Orthorhombic Ca2Ag3Au3Ga4 from first principles

This crystal was built from CaAg3Ga2 (Cmmm; itself a constructed crystal) by replacing 50% of the Ag by Au in an ordered pattern.

The DFT code relaxed the cell in r2SCAN, with the DFT code's soft PAW datasets, plane waves to 500 eV, Gaussian smearing of 0.1 eV. A copy was also relaxed with PBEsol and the machine-learned potential PET-MAD-S 1.6.

Computing times, on virtual CPUs of a shared AMD EPYC server
Method | k-points | One run
r2SCAN | 6×6×6 | 2.4 min on 1 CPU
PBEsol | 6×6×6 | 1.7 min on 1 CPU
r2SCAN+SOC | 6×6×6 | 2.4 min on 4 CPUs
HSE06 | 6×6×6 | 82 s on 12 CPUs
PET-MAD-S 1.6 | n/a | under 1 s on 1 CPU
One run is the wall time to compute the 12-atom cell from scratch, at fixed geometry with those k-points, plus any analysis of its bands, orbitals and charges, which differs between methods.

The density of states is a broadened average over interpolated bands, and can be 20% or more from the value at the Fermi level itself.

Property | Method and value
Formation energy (eV/atom) | r2SCAN gives −0.393, PBEsol gives −0.401, PET-MAD-S 1.6 gives −0.397
Volume per atom (Å³) | r2SCAN gives 19.49, PBEsol gives 19.03, PET-MAD-S 1.6 gives 19.46
Bulk modulus (GPa) | PBEsol gives 88, PET-MAD-S 1.6 gives 79
Density of states within 0.4 eV of E_F (states/eV per atom) | r2SCAN gives 0.32, PBEsol gives 0.34
Shear modulus (GPa) | PBEsol gives 35, PET-MAD-S 1.6 gives 33

It has no band gap in r2SCAN. It has none in HSE06 either.

At 0 K, r2SCAN finds no imaginary vibration at the zone centre. Its r2SCAN energy of mixing from CaAg3Ga2 and CaAu3Ga2 in the Cmmm structure is −25 meV/atom.

The crystal is orthorhombic (Imm2). Its primitive cell in fractional coordinates:
a, b, c = 5.33, 7.154, 7.154 Å; α, β, γ = 102.86°, 111.87°, 68.13°
Ca 0.999 0.001 0.999
Ca 0.9923 0.5077 0.4923
Ga 0.0026 0.9899 0.5065
Ga 0.0026 0.4935 0.0101
Ga 0.5139 0.4935 0.0101
Ga 0.5139 0.9899 0.5065
Ag 0.5017 0.2461 0.2496
Ag 0.5017 0.7504 0.7539
Ag 0.6702 0.3298 0.6702
Au 0.3061 0.1939 0.8061
Au 0.3244 0.6756 0.3244
Au 0.6714 0.8286 0.1714